Relaxed structures from a DFT study of In on Ta's site in Ta2O5 (C2/c)

They can include metastable forms and reference structures, such as a clean host or a free molecule. Learned potentials proposed many of the starting structures, and made any amorphous part.

A periodic cell (InO50Ta19, charge -1, net moment 1 μB), relaxed in DD-RSH-CAM:
70
Lattice="6.4114 -7.3006 0.0282 -7.7548 -2.4335 5.341 -5.068 -7.3006 -5.3974" pbc="T T T"
Ta -0.75 -13.429 -4.127
Ta -3.614 -10.934 -3.989
O -5.54 -6.872 -4.05
In -3.613 -6.178 -3.842
O -1.783 -10.061 -3.383
O -1.807 -14.937 -3.346
O 2.077 -11.812 -2.782
O -4.257 -9.453 -2.817
O -0.806 -12.403 -2.578
O -7.207 -9.986 -2.598
O -0.815 -7.548 -2.595
O -3.285 -11.781 -2.054
O 3.148 -9.379 -1.992
O -3.268 -6.99 -1.883
Ta -1.403 -10.937 -1.46
Ta -7.845 -8.517 -1.482
Ta -1.447 -6.075 -1.428
Ta -4.24 -13.298 -1.337
O -6.054 -12.769 -1.337
Ta 2.128 -10.938 -1.251
O 0.339 -10.244 -1.299
O -6.079 -7.853 -1.344
O 0.341 -5.423 -1.325
Ta -4.285 -8.522 -1.249
Ta 2.116 -6.069 -1.232
O -2.552 -14.305 -0.675
O -8.836 -11.861 -0.741
O -2.451 -9.402 -0.674
O 3.944 -6.96 -0.657
O -2.45 -4.525 -0.668
O -4.971 -14.941 -0.35
O -4.929 -10.005 -0.114
O 1.482 -7.568 -0.115
O -4.93 -5.115 -0.122
O 1.453 -2.7 -0.145
O -7.863 -14.36 0.078
O -1.494 -11.928 0.065
O -7.855 -9.471 0.066
O -1.448 -7.039 0.126
O -1.473 -2.181 0.092
O -10.286 -10.17 0.543
O -3.974 -12.522 0.653
O -3.957 -7.641 0.689
O 2.413 -5.173 0.662
O -3.94 -2.745 0.698
Ta -8.552 -10.947 1.195
Ta -2.122 -8.53 1.238
Ta -8.557 -6.093 1.234
Ta -2.13 -3.661 1.243
O -6.744 -11.608 1.301
O -6.753 -6.726 1.298
Ta -4.978 -10.972 1.434
O -0.333 -9.174 1.361
Ta 1.448 -8.516 1.446
Ta -4.973 -6.084 1.417
O -0.337 -4.284 1.359
O -3.125 -10.06 2.006
O -9.463 -7.592 2.037
O -3.102 -5.202 1.995
O 0.821 -6.974 2.522
O -5.617 -9.481 2.561
O -5.581 -4.623 2.559
O -8.538 -5.084 2.748
O -2.137 -7.563 2.786
O -4.616 -6.974 3.345
O -4.636 -2.087 3.331
Ta -2.79 -10.926 3.933
Ta -2.793 -6.099 3.933
O -1.001 -10.282 4.018
Ta -5.635 -3.615 4.107
